Relaxed structures: Pnma PtSi(101) on P4/mmm CoPt(100)

1 cell of PtSi(101) on 3 of CoPt(100), with [010] along [001]; the film is strained by +2.9% and −1.8% in the plane and −0.8% along its normal. The learned potential PET-MAD placed the film on the substrate, for up to three pairs of terminations. DFT then relaxed up to 6 Å on each side of the interface, with the rest of the substrate held and the rest of the film rigid, and the same atoms of each slab alone.

The interface (15 Co, 27 Pt and 12 Si atoms), relaxed in r2SCAN+rVV10:
54
Lattice="0 3.7112 0 -8.0157 0 0 0 0 38.4" pbc="T T F"
Co -5.344 0 7.098
Co -2.672 0 7.098
Co 0 0 7.098
Pt -6.68 1.856 8.434
Pt -4.008 1.856 8.434
Pt -1.336 1.856 8.434
Co -5.344 0 9.77
Co -2.672 0 9.77
Co 0 0 9.77
Pt -6.68 1.856 11.106
Pt -4.008 1.856 11.106
Pt -1.336 1.856 11.106
Co -5.344 0 12.442
Co -2.672 0 12.442
Co 0 0 12.442
Pt -6.68 1.856 13.778
Pt -4.008 1.856 13.778
Pt -1.336 1.856 13.778
Co -8.012 3.71 15.1
Co -5.344 3.71 15.098
Co -2.64 3.71 15.067
Pt -6.669 1.854 16.425
Pt -3.987 1.853 16.409
Pt -1.315 1.852 16.517
Co -5.408 3.71 17.669
Co -2.655 3.708 17.697
Co -7.994 3.706 17.779
Pt -6.678 1.853 19.128
Pt -4.07 1.853 19.085
Pt -1.367 1.843 19.332
Si -3.008 3.706 20.079
Pt -5.273 3.705 20.94
Si -7.776 1.782 21.1
Pt -1.363 3.664 21.699
Si -5.502 1.843 22.406
Si -2.245 1.803 23.161
Pt -3.806 3.653 23.351
Pt -7.87 1.818 23.46
Pt -5.5 1.803 24.877
Si -7.114 3.666 25.009
Pt -1.535 3.682 24.983
Si -3.88 3.657 25.769
Si -1.804 1.823 26.489
Si -6.544 1.813 27.225
Pt -4.145 1.805 27.324
Pt -0.117 3.672 27.377
Pt -1.814 1.814 28.866
Pt -5.761 3.667 28.882
Si -3.333 3.669 29.128
Si -0.025 3.666 29.842
Si -5.925 1.81 30.68
Pt -0.264 1.81 31.236
Pt -4.216 3.667 31.272
Si -2.685 1.813 31.388

The strained slab of Pnma PtSi(101) alone (12 Pt and 12 Si atoms), relaxed in r2SCAN+rVV10:
24
Lattice="0 3.7112 0 -8.0157 0 0 0 0 24" pbc="T T F"
Si -2.888 3.644 6.675
Pt -1.403 1.785 6.823
Pt -5.285 3.658 6.952
Si -7.643 3.662 7.522
Si -5.592 1.802 8.294
Si -2.245 1.798 8.989
Pt -7.885 1.812 9.273
Pt -3.736 3.651 9.267
Pt -5.469 1.797 10.755
Pt -1.459 3.67 10.849
Si -7.074 3.657 10.902
Si -3.829 3.646 11.641
Si -1.752 1.812 12.361
Si -6.492 1.802 13.098
Pt -4.094 1.795 13.196
Pt -0.066 3.661 13.249
Pt -1.763 1.803 14.739
Pt -5.71 3.657 14.754
Si -3.281 3.658 15
Si -7.989 3.655 15.715
Si -5.873 1.8 16.552
Pt -0.213 1.799 17.108
Pt -4.165 3.657 17.145
Si -2.634 1.803 17.26

The interface (15 Co, 27 Pt and 12 Si atoms), relaxed in r2SCAN+rVV10:
54
Lattice="0 3.7112 0 -8.0157 0 0 0 0 38.4" pbc="T T F"
Pt -6.68 1.856 7.143
Pt -4.008 1.856 7.143
Pt -1.336 1.856 7.143
Co -5.344 0 8.479
Co -2.672 0 8.479
Co 0 0 8.479
Pt -6.68 1.856 9.815
Pt -4.008 1.856 9.815
Pt -1.336 1.856 9.815
Co -5.344 0 11.151
Co -2.672 0 11.151
Co 0 0 11.151
Pt -6.68 1.856 12.487
Pt -4.008 1.856 12.487
Pt -1.336 1.856 12.487
Co -5.344 0 13.822
Co -2.672 0 13.822
Co 0 0 13.822
Pt -3.999 1.855 15.081
Pt -6.68 1.859 15.202
Pt -1.317 1.864 15.195
Co -5.351 0.006 16.428
Co -2.629 0.003 16.42
Co -7.988 0.006 16.528
Pt -3.969 1.874 17.666
Pt -1.281 1.814 17.928
Pt -6.643 1.897 17.95
Co -5.178 0.121 19.02
Co -2.723 3.619 18.987
Co -7.901 0 19.226
Si -3.911 1.883 20.069
Pt -1.766 1.206 20.839
Pt -6.08 2.46 20.901
Si -0.349 2.935 21.531
Si -6.248 0.659 22.377
Si -2.99 0.964 22.896
Pt -0.588 0.863 23.318
Pt -4.518 2.818 23.269
Pt -6.255 0.916 24.799
Pt -2.253 2.695 24.841
Si -7.858 2.751 24.943
Si -4.609 2.71 25.651
Si -2.532 0.877 26.371
Si -7.272 0.866 27.108
Pt -4.873 0.859 27.206
Pt -0.846 2.725 27.259
Pt -2.543 0.868 28.748
Pt -6.489 2.721 28.764
Si -4.061 2.722 29.01
Si -0.753 2.72 29.725
Si -6.653 0.864 30.562
Pt -0.992 0.863 31.118
Pt -4.945 2.721 31.154
Si -3.413 0.867 31.27
